Relaxed surfaces of Mn3TiTc2O9 (Cc)

Miller indices refer to the conventional cell with roughly a = 9.6 Å, b = 5.3 Å, c = 13.0 Å, beta = 92.3°. A slab's termination, or an adsorbate's site, needn't be the most stable one. Unless it was free, the lattice is the bulk crystal's, which may come from another functional.

A (100) slab (18 Mn, 54 O, 12 Tc and 6 Ti atoms), relaxed in r2SCAN+U with the first 36 atoms held:
90
Lattice="5.2563 0 0 0 12.9766 0 0 0 28.769" pbc="T T F"
Mn 2.602 3.277 11.71
Mn 2.654 9.765 11.71
O 1.602 1.422 11.792
O 3.655 7.91 11.792
O 4.274 0.412 12.163
O 0.983 6.901 12.163
O 3.236 5.233 12.79
O 2.02 11.722 12.79
Tc 5.241 2.062 12.912
Tc 0.015 8.55 12.912
O 1.028 3.666 13.409
Mn 5.248 5.48 13.369
O 4.228 10.154 13.409
Mn 0.008 11.968 13.369
O 3.571 2.628 13.806
O 1.685 9.116 13.806
O 0.621 0.938 14.427
O 4.635 7.426 14.427
Tc 2.618 4.282 14.515
Tc 2.639 10.77 14.515
Mn 2.609 1.165 14.95
Mn 2.647 7.653 14.95
O 1.558 5.899 15.007
O 3.699 12.387 15.007
O 4.3 4.902 15.377
O 0.956 11.39 15.377
O 1.983 3.2 16.041
O 3.273 9.689 16.041
Ti 5.246 0.061 16.172
Ti 0.01 6.55 16.172
Mn 5.23 3.471 16.524
Mn 0.026 9.959 16.524
O 4.23 1.616 16.606
O 1.027 8.104 16.606
O 1.646 0.607 16.977
O 3.611 7.095 16.977
O 2.524 0.865 7.042
O 2.732 7.353 7.041
O 0.701 5.064 8.092
O 4.555 11.552 8.092
Tc 2.566 2.032 8.329
Mn 2.634 5.505 8.309
Tc 2.69 8.52 8.329
Mn 2.622 11.993 8.308
O 3.599 3.587 8.449
O 1.657 10.075 8.449
O 0.892 2.421 9.028
O 4.364 8.909 9.028
Tc 0.008 4.184 9.569
Tc 5.249 10.673 9.569
O 3.287 0.928 9.679
O 1.969 7.417 9.679
O 4.099 5.791 10.039
O 1.158 12.279 10.039
Mn 0.002 1.015 10.253
Mn 5.254 7.503 10.253
O 1.634 4.762 10.605
O 3.622 11.25 10.605
O 4.608 3.016 11.247
O 0.648 9.504 11.247
Ti 2.629 6.291 11.342
Ti 2.627 12.779 11.342
Mn 2.688 5.325 17.386
Mn 2.568 11.814 17.385
O 0.685 5.378 17.59
O 4.572 11.866 17.59
Tc 2.695 2.211 17.757
Tc 2.562 8.7 17.756
O 3.843 3.868 18.189
O 1.413 10.356 18.189
O 1.221 2.86 18.956
O 4.036 9.349 18.956
O 3.479 1.075 19.297
O 1.778 7.563 19.297
Tc 0.076 4.468 19.402
Tc 5.18 10.957 19.402
O 4.329 6.137 19.789
O 0.928 12.625 19.788
Mn 0.092 1.567 20.189
Mn 5.165 8.055 20.189
Ti 2.546 0.103 20.504
Ti 2.711 6.591 20.504
O 1.661 5.057 20.688
O 3.596 11.545 20.688
O 4.567 3.388 20.82
O 0.69 9.877 20.82
Mn 2.583 3.24 20.927
Mn 2.674 9.729 20.926
O 1.933 1.441 21.567
O 3.324 7.93 21.566

A (010) slab (24 Mn, 72 O, 16 Tc and 8 Ti atoms), relaxed in r2SCAN+U:
120
Lattice="9.6346 0 0 -0.523 12.9661 0 0 0 24.7257" pbc="T T F"
O 7.072 2.8 7.435
O 0.27 11.424 7.53
O 4.172 7.126 7.577
O 5.168 12.42 7.631
O 2.38 3.799 7.656
O 8.542 8.041 7.661
O 4.432 9.845 7.826
O 1.427 1.247 7.871
O 7.771 5.535 7.867
Mn 6.38 7.414 8.215
Mn 6.874 1.007 8.32
Mn 0.15 9.553 8.29
Mn 0.366 3.093 8.378
Mn 3.561 5.335 8.367
Tc 3.183 8.503 8.426
Mn 3.281 11.748 8.431
Tc 3.056 2.253 8.525
Tc 6.481 4.187 8.463
Ti 9.216 6.618 8.545
Tc 5.946 10.913 8.511
Ti -0.225 12.802 8.472
O 1.368 7.503 8.765
O 4.719 3.234 8.944
O 7.552 12.069 8.881
O 8.844 1.626 9.309
O 2.138 10.188 9.277
O 6.587 9.153 9.428
O 3.71 0.508 9.518
O 0.315 4.859 9.461
O 5.551 5.887 9.49
O 2.113 2.683 10.133
O 8.383 7.02 10.145
O 4.916 11.325 10.096
O 0.45 12.359 10.134
O 7.144 3.769 10.211
O 3.754 8.066 10.185
O 9.213 9.754 10.343
O 6.314 1.102 10.401
O 2.984 5.473 10.405
Mn 1.79 7.363 10.926
Mn 8.022 11.756 10.939
Tc 8.006 2.077 11.042
Mn 5.134 3.042 11.019
Tc 1.477 4.331 11.048
Tc 7.706 8.658 11.02
Tc 1.262 10.684 11.005
Ti 4.899 0.027 11.056
Mn 2.1 0.832 11.109
Mn 8.354 5.192 11.111
Ti 4.706 6.323 11.082
Mn 4.929 9.475 11.093
O 9.483 3.263 11.661
O 6.044 7.608 11.663
O 2.723 11.891 11.652
O 4.074 1.561 11.997
O 0.693 5.929 12.021
O 1.796 9.111 12.049
O 6.955 10.277 11.965
O 8.584 0.501 12.066
O 5.173 4.827 12.109
O 0.095 11.31 12.617
O 6.875 2.628 12.677
O 3.505 6.984 12.661
O 8.63 8.044 12.73
O 5.248 12.413 12.706
O 2.399 3.794 12.762
O 1.488 1.125 13.063
O 7.802 5.408 13.075
O 4.405 9.746 13.066
Mn 0.373 2.992 13.633
Mn 6.656 7.315 13.618
Mn 3.275 11.675 13.616
Ti -0.373 12.806 13.644
Tc 3.15 2.175 13.707
Tc 6.341 4.201 13.722
Ti -0.18 6.51 13.671
Tc 2.927 8.56 13.684
Mn 0.055 9.525 13.707
Tc 6.033 10.814 13.678
Mn 6.868 0.88 13.801
Mn 3.466 5.273 13.788
O 1.235 7.585 14.325
O 7.539 11.956 14.322
O 4.657 3.271 14.384
O 8.832 1.583 14.541
O 2.066 10.252 14.515
O 3.827 0.537 14.581
O 0.36 4.842 14.631
O 5.529 5.876 14.592
O 6.669 9.166 14.594
O 8.266 6.991 15.209
O 0.472 12.37 15.236
O 2.031 2.67 15.298
O 4.871 11.342 15.265
O 3.765 8.11 15.418
O 7.217 3.705 15.45
O 2.997 5.586 15.845
O -0.36 9.717 15.783
O 6.447 1.021 15.962
Ti 4.66 0.135 16.181
Tc 1.39 4.43 16.216
Tc 7.612 8.736 16.202
Tc 8.262 2.02 16.3
Mn 8.36 5.265 16.295
Ti 4.854 6.319 16.254
Mn 4.923 9.576 16.348
Tc 1.402 10.67 16.264
Mn 5.229 3.07 16.436
Mn 1.795 7.49 16.406
Mn 8.117 11.819 16.36
Mn 1.825 0.931 16.511
O -0.124 3.362 16.901
O 5.983 7.73 16.856
O 2.693 12.018 16.859
O 9.251 0.643 17.149
O 3.986 1.558 17.065
O 0.612 5.937 17.096
O 6.936 10.282 17.071
O 5.349 4.941 17.197
O 1.993 9.283 17.291

A (201) slab (18 Mn, 54 O, 12 Tc and 6 Ti atoms, net moment 2.7 μB), relaxed in r2SCAN+U with the first 35 atoms held:
90
Lattice="5.2563 0 0 -2.6282 14.0227 0 0 0 28.4847" pbc="T T F"
O 3.273 9.1 11.804
O 3.571 1.701 12.128
O 1.558 5.186 12.134
Tc 2.618 3.498 12.226
Mn 0.026 9.52 12.165
O -0.608 11.728 12.507
O 4.3 4.376 12.823
O 1.027 7.805 12.878
Ti 0.01 6.196 13.004
Mn 2.636 12.158 12.966
O 0.621 0.327 13.292
O 3.611 6.985 13.573
O 1.6 10.468 13.626
Mn 2.609 0.719 13.705
Tc 2.644 8.791 13.71
O 1.983 3.006 14.031
Mn -0.026 3.426 14.392
O -0.943 9.63 14.355
O 1.071 13.114 14.361
Tc 0.011 11.426 14.453
O 0.608 5.634 14.734
O 4.23 1.711 15.105
O -1.672 12.305 15.05
Ti -0.01 0.102 15.231
Mn 2.62 6.064 15.193
O 2.007 8.255 15.519
O 1.646 0.891 15.8
Tc 2.613 2.697 15.938
O 3.657 4.374 15.854
Mn 0.019 8.648 15.932
O 0.645 10.934 16.259
O 0.943 3.536 16.582
O -1.071 7.02 16.588
Mn 2.654 11.354 16.619
Tc -0.011 5.332 16.68
O 0.92 7.154 7.476
O 2.465 2.934 8.017
Mn 2.573 7.832 7.977
O 1.947 9.638 8.1
O 3.548 6.119 8.254
Mn 0.089 10.397 8.577
Ti 2.557 4.508 8.724
O -1.044 8.624 8.945
O 0.653 12.363 8.939
Tc 0.032 6.892 9.119
O 0.854 5.054 9.167
Mn 2.533 12.996 9.318
O 4.61 0.996 9.623
Mn 2.66 1.626 9.582
O -1.608 11.282 9.786
O 1.648 7.733 9.975
Tc 2.609 9.597 9.987
O 3.258 3.873 10.345
O -1.004 13.966 10.523
O 0.956 10.411 10.629
Ti 0.012 12.365 10.699
Mn -0.019 4.258 10.825
O -0.634 6.419 11.037
Tc -0.029 0.896 11.436
O 1.037 2.549 11.36
O 1.652 13.082 11.395
Mn 2.666 6.827 11.508
O 1.962 13.542 16.912
O 1.686 6.187 17.29
O -1.625 9.621 17.329
Ti 2.631 7.983 17.426
Mn -0.02 13.908 17.42
O 3.336 2.238 17.751
O 1.014 8.828 18.148
O -1.079 12.28 18.147
Tc -0.032 10.632 18.214
Mn 0.133 2.54 18.252
O -0.587 4.85 18.472
Mn 2.654 5.088 18.724
O 1.167 0.894 18.92
O 1.637 11.452 18.97
Tc 2.623 13.267 19.003
O 3.188 7.503 19.205
Ti 2.85 1.934 19.533
O 3.682 0.282 19.585
O 1.584 3.521 19.598
Mn -0.196 8.045 19.773
Mn 2.452 9.756 19.873
O -0.812 10.009 19.898
O 4.232 2.935 20.253
Tc 0.051 4.634 20.39
O 3.695 5.58 20.925
Tc 2.108 6.533 20.963
O 1.448 8.257 21.012
O 1.057 5.355 21.883

A (11-2) slab (18 Mn, 54 O, 12 Tc and 6 Ti atoms), relaxed in r2SCAN+U with the first 30 atoms held:
90
Lattice="5.4876 0 0 -0.0064 15.771 0 0 0 24.6319" pbc="T T F"
O 5.318 4.634 11.149
O 2.564 13.761 11.144
O 2.583 3.288 11.179
O 2.559 8.49 11.185
O 5.326 9.883 11.165
O 5.299 15.154 11.197
Mn 3.074 5.304 11.442
Mn 3.069 10.465 11.444
Mn 0.345 13.17 11.415
Mn 3.104 0.005 11.474
Mn 0.304 2.606 11.482
Mn 0.365 7.882 11.463
O 4.42 12.116 12.54
O 1.623 1.033 12.568
O 4.39 1.56 12.564
O 1.655 6.322 12.55
O 4.37 6.857 12.562
O 1.674 11.541 12.557
Tc 2.806 2.64 13.097
Tc 0.061 5.266 13.106
Ti 2.852 7.881 13.14
Tc 0.069 10.515 13.082
Tc 2.817 13.136 13.083
Ti 0.115 15.756 13.125
O 1.066 8.825 13.445
O 3.782 9.526 13.445
O 3.8 14.828 13.447
O 1.054 3.596 13.474
O 3.803 4.3 13.488
O 1.037 14.121 13.461
O 2.199 7.224 7.407
O 4.957 11.17 7.421
O 4.962 0.898 7.51
O 2.042 1.948 7.465
O 4.95 5.878 7.507
O 2.23 12.522 7.509
Mn 2.917 0.11 7.736
Mn 2.94 5.351 7.656
Mn 0.226 7.756 7.656
Mn 2.976 10.646 7.678
Mn 0.21 13.049 7.709
Mn 0.269 2.568 7.854
O 4.221 3.547 8.592
O 1.359 4.163 8.579
O 4.223 8.864 8.634
O 1.481 9.514 8.627
O 4.145 14.223 8.608
O 1.399 14.772 8.65
Ti 5.341 5.322 9.228
Tc 2.584 7.878 9.218
Tc 5.332 10.52 9.224
Ti 2.632 13.108 9.21
Tc 5.313 0.029 9.277
Tc 2.583 2.61 9.284
O 3.548 0.968 9.731
O 3.526 6.14 9.656
O 0.809 6.884 9.685
O 3.555 11.497 9.696
O 0.802 12.214 9.684
O 0.831 1.67 9.775
O 0.029 0.644 14.871
O 2.821 1.93 14.987
O 0.064 5.969 15.004
O 2.809 7.211 14.988
O 0.115 11.228 14.976
O 2.855 12.465 15
Mn 0.478 2.624 15.308
Mn 3.234 5.127 15.312
Mn 0.515 8.008 15.271
Mn 3.236 10.396 15.308
Mn 0.56 13.282 15.299
Mn 3.407 15.702 15.285
O 4.538 3.747 16.409
O 1.825 4.129 16.398
O 4.578 9.001 16.373
O 1.783 9.383 16.422
O 4.647 14.194 16.525
O 1.926 14.665 16.461
Ti 0.291 10.679 16.729
Ti 3.032 2.44 16.76
Tc 0.284 5.34 16.814
Tc 3.025 7.766 16.837
Tc 3.067 13.033 16.816
Tc 0.351 0.038 17.042
O 1.41 12.032 17.249
O 4.165 1.107 17.273
O 1.445 1.645 17.299
O 4.191 6.34 17.297
O 1.453 6.776 17.298
O 4.167 11.48 17.266

A (101) slab (18 Mn, 54 O, 12 Tc and 6 Ti atoms), relaxed in r2SCAN+U with the first 30 atoms held:
90
Lattice="5.2563 0 0 0 16.471 0 0 0 24.6312" pbc="T T F"
O 3.236 2.346 11.142
O 4.649 10.581 11.142
O 4.635 5.082 11.189
O 3.273 7.861 11.176
O 3.249 13.317 11.189
O 4.611 16.097 11.176
Mn 2.602 0.127 11.41
Mn 0.026 8.363 11.41
Mn 5.248 2.884 11.468
Mn 2.647 5.572 11.48
Mn 2.636 11.12 11.468
Mn 5.237 13.807 11.48
O 1.028 1.436 12.561
O 1.558 4.182 12.552
O 1.027 6.905 12.56
O 1.6 9.671 12.561
O 1.071 12.418 12.552
O 1.602 15.141 12.56
Tc 2.618 2.582 13.097
Ti 0.01 5.39 13.117
Tc 2.644 8.079 13.095
Tc 0.011 10.817 13.097
Ti 2.618 13.626 13.117
Tc 5.241 16.315 13.095
O 4.3 3.589 13.435
O 3.584 11.824 13.435
O 3.571 0.826 13.489
O 3.611 6.303 13.451
O 4.313 9.061 13.489
O 4.274 14.539 13.451
O 0.629 4.651 7.423
O 1.956 7.493 7.428
O 2.012 12.931 7.414
O 1.978 1.865 7.542
O 0.625 10.265 7.506
O 0.898 15.775 7.508
Mn 2.457 5.518 7.647
Mn 0.096 2.685 7.694
Mn 0.089 8.242 7.705
Mn 2.515 10.934 7.709
Mn 0.182 13.738 7.661
Mn 2.589 0.104 7.873
O 3.616 15.015 8.543
O 4.167 1.144 8.568
O 4.235 6.699 8.627
O 3.584 3.945 8.676
O 3.649 9.472 8.652
O 4.289 12.258 8.677
Tc 5.244 5.111 9.239
Tc 2.612 7.844 9.24
Ti 0.013 10.665 9.199
Tc 2.631 13.323 9.226
Ti 2.585 2.5 9.293
Tc 0.037 16.053 9.263
O 1.658 0.596 9.747
O 0.943 3.301 9.685
O 1.669 6.055 9.707
O 0.948 8.836 9.682
O 1.677 11.582 9.69
O 0.947 14.305 9.716
O 0.672 5.284 14.866
O 1.945 2.592 15
O 1.918 8.105 14.993
O 0.7 10.878 14.993
O 1.956 13.588 14.975
O 0.697 16.344 14.972
Mn 2.76 11.238 15.235
Mn 2.733 0.319 15.326
Mn 5.162 3.183 15.273
Mn 2.65 5.748 15.286
Mn 5.127 8.451 15.311
Mn 5.148 14.017 15.316
O 4.164 1.611 16.405
O 3.763 9.813 16.394
O 4.114 12.587 16.411
O 3.732 15.36 16.409
O 3.698 4.376 16.468
O 4.089 7.117 16.466
Ti 0.148 0.104 16.726
Tc 2.507 2.825 16.828
Ti 2.455 8.258 16.766
Tc 0.105 11.025 16.808
Tc 2.501 13.793 16.813
Tc 0.015 5.563 17.053
O 0.997 14.943 17.237
O 1.527 1.162 17.276
O 1.077 3.949 17.331
O 1.575 6.744 17.303
O 1.112 9.445 17.291
O 1.525 12.216 17.282

A (10-1) slab (18 Mn, 54 O, 12 Tc and 6 Ti atoms, net moment 0.5 μB), relaxed in r2SCAN+U with the first 38 atoms held:
90
Lattice="5.2563 0 0 0 15.8474 0 0 0 26.3077" pbc="T T F"
O 1.672 1.528 11.033
O 0.956 9.452 11.033
Mn 0.026 7.618 11.075
Mn 2.602 15.542 11.075
O 4.186 2.545 11.345
Tc 2.644 5.923 11.291
O 3.699 10.468 11.345
Tc 5.241 13.847 11.291
O 2.007 4.11 11.812
O 0.621 12.034 11.812
O 4.313 5.83 12.345
O 3.571 13.754 12.345
Mn 0.019 3.973 12.365
Mn 2.609 11.897 12.365
Ti 2.638 2.354 12.665
O 1.6 6.895 12.66
Ti 5.246 10.278 12.665
O 1.028 14.819 12.66
O 3.236 0.593 13.121
O 4.649 8.517 13.121
O 0.983 2.298 13.636
O 1.646 10.222 13.636
Mn 5.248 0.437 13.731
Mn 2.636 8.361 13.731
Tc 0.011 6.713 13.913
Tc 2.618 14.637 13.913
O 3.655 3.325 13.954
O 4.23 11.249 13.954
O 0.645 4.927 14.469
O 1.983 12.85 14.469
Mn 2.654 4.848 15.016
O 3.584 6.682 14.974
Mn 5.23 12.772 15.016
O 4.3 14.606 14.974
Tc 0.015 3.153 15.233
Tc 2.613 11.077 15.233
O 1.071 7.699 15.287
O 1.558 15.622 15.287
O 4.06 7.313 7.161
O 0.941 5.566 7.47
O 1.307 13.17 7.464
Tc 5.127 8.6 7.711
O 3.416 14.721 7.652
Tc 2.65 0.498 7.885
Mn 2.512 6.576 8.253
Mn 0.032 14.425 8.327
O 0.862 0.547 8.354
O 1.595 8.48 8.435
O 3.662 1.814 8.688
O 4.2 9.843 8.672
Ti 2.462 12.997 8.76
Ti 0.127 4.975 8.884
O 0.71 3.279 9.196
O 1.994 11.267 9.278
O 3.53 5.109 9.449
O 4.322 13.004 9.595
Mn 2.666 3.217 9.868
Mn 5.25 11.197 9.863
Tc 0.003 1.532 9.953
Tc 2.605 9.499 9.959
O 1.609 14.034 10.043
O 0.988 6.072 10.103
O 3.297 7.69 10.455
O 4.599 15.629 10.535
O 4.563 1.389 15.815
O 3.322 9.313 15.818
O 1.719 2.983 16.258
O 0.911 10.903 16.269
O 4.241 4.15 16.61
O 3.647 12.066 16.614
Mn 2.641 0.974 16.683
Ti 2.651 7.476 16.688
Mn 5.247 8.889 16.653
Ti 5.233 15.406 16.677
O 1.97 5.704 17.008
O 0.648 13.616 17.003
O 4.234 7.286 17.576
O 3.655 15.206 17.574
Mn 0.031 5.619 17.701
Mn 2.596 13.549 17.675
Tc 2.52 3.852 17.764
Tc 0.112 11.776 17.775
O 0.947 0.575 17.859
O 1.675 8.503 17.859
Mn 0.046 2.211 18.489
Mn 2.575 10.134 18.483
O 3.353 2.42 18.594
O 4.511 10.407 18.654
O 0.893 4.004 18.77
O 1.734 11.932 18.765

A (10-1) slab (18 Mn, 54 O, 12 Tc and 6 Ti atoms), relaxed in r2SCAN+U with the first 38 atoms held:
90
Lattice="5.2563 0 0 0 15.8474 0 0 0 26.3077" pbc="T T F"
O 1.672 1.528 11.033
O 0.956 9.452 11.033
Mn 0.026 7.618 11.075
Mn 2.602 15.542 11.075
O 4.186 2.545 11.345
Tc 2.644 5.923 11.291
O 3.699 10.468 11.345
Tc 5.241 13.847 11.291
O 2.007 4.11 11.812
O 0.621 12.034 11.812
O 4.313 5.83 12.345
O 3.571 13.754 12.345
Mn 0.019 3.973 12.365
Mn 2.609 11.897 12.365
Ti 2.638 2.354 12.665
O 1.6 6.895 12.66
Ti 5.246 10.278 12.665
O 1.028 14.819 12.66
O 3.236 0.593 13.121
O 4.649 8.517 13.121
O 0.983 2.298 13.636
O 1.646 10.222 13.636
Mn 5.248 0.437 13.731
Mn 2.636 8.361 13.731
Tc 0.011 6.713 13.913
Tc 2.618 14.637 13.913
O 3.655 3.325 13.954
O 4.23 11.249 13.954
O 0.645 4.927 14.469
O 1.983 12.85 14.469
Mn 2.654 4.848 15.016
O 3.584 6.682 14.974
Mn 5.23 12.772 15.016
O 4.3 14.606 14.974
Tc 0.015 3.153 15.233
Tc 2.613 11.077 15.233
O 1.071 7.699 15.287
O 1.558 15.622 15.287
O 4.049 7.32 7.138
O 0.934 5.582 7.476
O 1.279 13.151 7.478
Tc 5.126 8.587 7.714
O 3.398 14.689 7.653
Tc 2.647 0.477 7.907
Mn 2.517 6.577 8.248
Mn 0.018 14.427 8.327
O 0.854 0.543 8.356
O 1.597 8.475 8.44
O 3.663 1.805 8.691
O 4.206 9.832 8.679
Ti 2.456 13.003 8.755
Ti 0.126 4.974 8.889
O 0.707 3.279 9.194
O 2.002 11.263 9.277
O 3.529 5.11 9.452
O 4.32 13.003 9.609
Mn 2.665 3.21 9.865
Mn 5.255 11.201 9.855
Tc 0.001 1.529 9.95
Tc 2.606 9.498 9.956
O 0.987 6.069 10.111
O 1.608 14.024 10.052
O 3.297 7.688 10.46
O 4.604 15.628 10.545
O 4.571 1.378 15.801
O 3.327 9.332 15.857
O 1.725 3 16.243
O 0.908 10.902 16.291
O 4.244 4.154 16.608
Mn 0.004 8.868 16.578
O 3.658 12.058 16.61
Mn 2.631 1.001 16.715
Ti 2.649 7.458 16.7
Ti 5.217 15.459 16.662
O 1.955 5.722 17.026
O 0.613 13.597 17.02
O 4.238 7.302 17.582
Mn 2.607 13.577 17.596
O 3.657 15.222 17.575
Mn 0.023 5.611 17.734
Tc 2.524 3.855 17.764
Tc 0.144 11.801 17.803
O 0.92 0.586 17.87
O 1.658 8.518 17.853
Mn 2.601 10.135 18.402
Mn 0.028 2.225 18.537
O 3.323 2.361 18.556
O 1.765 11.937 18.728
O 0.89 4.006 18.792
O 4.439 10.704 18.847

A (11-1) slab (18 Mn, 54 O, 12 Tc and 6 Ti atoms, net moment 0.7 μB), relaxed in r2SCAN+U with the first 30 atoms held:
90
Lattice="5.4876 0 0 2.5111 13.6807 0 0 0 27.3537" pbc="T T F"
O 5.553 5.149 11.723
Mn 3.274 4.41 11.825
Tc 2.817 12.611 11.91
O 2.801 6.451 12.068
O 4.593 2.598 12.432
Mn 6.044 7.013 12.535
O 6.525 13.453 12.546
O 1.873 3.105 12.575
O 1.289 0.455 12.728
Ti 3.091 1.436 12.677
O 5.529 10.146 13.171
Mn 3.335 9.485 13.27
Tc 5.776 3.995 13.386
O 2.809 11.489 13.538
O 4.625 7.684 13.882
O 4.024 4.809 14.014
O 1.853 8.195 14.041
Mn 6.039 11.972 13.968
Tc 3.031 6.515 14.123
O 1.286 5.482 14.222
O 3.024 1.54 14.593
Mn 0.804 0.898 14.69
Ti 5.822 9.018 14.88
O 5.758 2.864 15.03
O 4.644 12.697 15.336
O 4.037 9.841 15.435
Mn 3.557 3.385 15.47
O 7.39 13.253 15.479
O 6.752 10.514 15.63
Tc 3.04 11.565 15.555
O 2.439 3.693 7.432
O 6.748 12.718 7.389
Mn 5.904 3.109 7.48
O 5.127 4.948 7.77
O 1.536 1.172 7.956
Tc 5.426 11.716 8.1
O 4.447 1.721 8.174
Mn 3.203 5.362 8.219
O 3.637 12.119 8.207
Ti 0.058 0.19 8.356
Tc 2.781 2.512 8.928
Mn 6.032 8.02 8.947
O 2.509 8.66 8.925
O 5.483 10.096 9.089
O 1.705 6.179 9.377
O 4.444 6.783 9.575
Mn 3.068 10.472 9.561
O 1.047 3.316 9.67
Tc 5.556 5.025 9.706
O 3.779 3.977 9.871
O 5.451 0.076 10.214
Ti 2.926 7.577 10.422
Mn 5.795 13.119 10.418
O 2.76 1.368 10.66
O 7.187 11.219 10.959
Mn 0.605 1.936 11.12
O 6.538 8.362 11.089
O 4.409 11.757 11.144
Tc 5.587 10.081 11.208
O 3.83 9.055 11.255
O 3.013 6.632 16.126
Mn 6.321 5.798 16.193
Tc 3.279 0.4 16.285
O 5.809 7.872 16.453
O 2.064 4.082 16.84
O 1.504 1.218 16.921
O 4.839 4.569 16.893
Mn 3.47 8.479 16.94
O 4.246 1.89 17.127
Ti 0.561 2.876 17.052
O 3.114 11.752 17.525
Mn 6.236 10.842 17.678
Tc 3.342 5.451 17.825
O 5.868 12.884 17.864
O 2.08 9.165 18.27
Tc 5.985 7.917 18.385
O 4.776 9.543 18.425
Mn 1.061 0.125 18.647
O 1.602 6.286 18.587
O 4.438 6.82 18.575
O 5.886 2.959 18.9
Ti 3.293 10.754 19.059
Mn 3.913 2.351 19.195
O 3.247 4.267 19.389
Mn 1.258 4.547 19.566
O 2.557 0.915 19.813
O 7.158 11.324 19.769
Tc 6.105 13.014 19.776
O 5.079 0.383 19.932
O 4.403 11.898 19.912

A (10-2) slab (24 Mn, 72 O, 16 Tc and 8 Ti atoms, net moment 4 μB), relaxed in r2SCAN+U with the first 48 atoms held:
120
Lattice="5.2563 0 0 0 22.7934 0 0 0 25.6836" pbc="T T F"
O 0.608 1.586 11.104
O 4.635 5.339 11.092
O 0.645 9.148 11.127
O 4.649 12.983 11.104
O 0.621 16.736 11.092
O 4.611 20.545 11.127
Tc 0.015 7.22 11.231
Tc 0.011 11.017 11.223
Tc 5.241 18.616 11.231
Tc 5.246 22.413 11.223
Ti 0.01 3.396 11.285
Ti 5.246 14.793 11.285
Mn 2.62 1.229 11.622
Mn 2.647 5.019 11.564
Mn 2.654 8.885 11.614
Mn 2.636 12.625 11.622
Mn 2.609 16.416 11.564
Mn 2.602 20.282 11.614
O 3.611 3.008 12.177
O 1.685 6.768 12.187
O 3.584 10.62 12.208
O 1.646 14.404 12.177
O 3.571 18.165 12.187
O 1.672 22.017 12.208
O 1.027 3.861 12.831
O 4.23 15.258 12.831
O 4.186 0.069 12.853
O 4.228 7.659 12.851
O 1.071 11.466 12.853
O 1.028 19.055 12.851
O 2.007 1.377 13.832
O 2.02 9.021 13.844
O 3.249 12.774 13.832
O 3.236 20.417 13.844
O 3.273 5.186 13.867
O 1.983 16.583 13.867
Tc 2.644 3.258 13.971
Tc 2.639 7.055 13.964
Ti 2.618 10.831 14.026
Tc 2.613 14.655 13.971
Tc 2.618 18.452 13.964
Ti 2.638 22.227 14.026
Mn 0.019 1.057 14.304
Mn 5.237 12.454 14.304
Mn 0.026 4.923 14.354
Mn 0.008 8.663 14.362
Mn 5.23 16.32 14.354
Mn 5.248 20.06 14.362
O 1.048 11.751 7.406
O 1.558 4.601 7.565
O 4.382 22.003 7.583
O 1.925 20.078 7.693
O 3.776 6.584 7.78
O 1.667 1.742 8.096
O 2.067 9.252 8.171
O 2.033 16.976 8.296
Tc 2.336 3.324 8.528
Tc 2.459 11.254 8.451
O 3.149 13.141 8.474
Mn 5.255 20.492 8.514
Mn 5.187 0.839 8.603
Mn 5.115 5.272 8.608
Tc 2.573 14.988 8.645
Ti 2.624 7.531 8.667
Mn 5.129 12.745 8.742
Ti 2.607 18.745 8.724
Tc 2.791 21.742 8.657
Mn 0.128 9.082 8.924
Mn 0.076 16.642 8.963
O 4.142 3.387 9.122
O 0.702 14.578 9.177
O 4.456 18.507 9.206
O 0.965 6.963 9.394
O 4.355 10.751 9.389
O 1.029 21.998 9.576
O 3.676 0.244 10.019
O 1.555 3.995 10.135
O 3.69 7.935 10.114
O 3.796 15.591 10.088
O 1.677 11.538 10.164
O 1.677 19.039 10.231
O 4.369 2.87 14.849
O 4.268 10.436 14.771
O 0.925 6.668 14.891
O 0.893 14.259 14.854
O 4.335 18.047 14.895
O 0.964 21.841 14.868
O 3.714 22.65 15.538
O 1.567 3.762 15.556
O 3.675 7.547 15.584
O 1.602 11.252 15.606
O 3.695 15.134 15.56
O 1.588 18.918 15.601
O 0.756 1.21 16.627
Ti 5.049 18.175 16.624
O 4.605 5.108 16.736
Ti 0.259 6.759 16.651
O 4.649 12.609 16.694
O 0.697 16.507 16.73
O 4.74 20.122 16.705
Tc 0.04 3.064 16.806
O 0.526 8.72 16.778
Tc 5.192 10.657 16.777
Tc 0.017 14.487 16.802
Tc 0.084 22.083 16.798
Mn 2.599 8.604 16.994
Mn 2.703 19.9 17.026
Mn 2.659 12.245 17.157
Mn 2.728 0.775 17.273
Mn 2.627 4.549 17.282
Mn 2.674 15.966 17.288
O 3.638 2.623 17.461
O 1.78 6.467 17.509
O 1.66 14.008 17.489
O 3.524 17.883 17.517
O 1.711 21.594 17.513
O 3.466 10.306 17.608
O 4.264 22.499 18.144
O 1.078 3.503 18.174
O 4.222 14.933 18.163
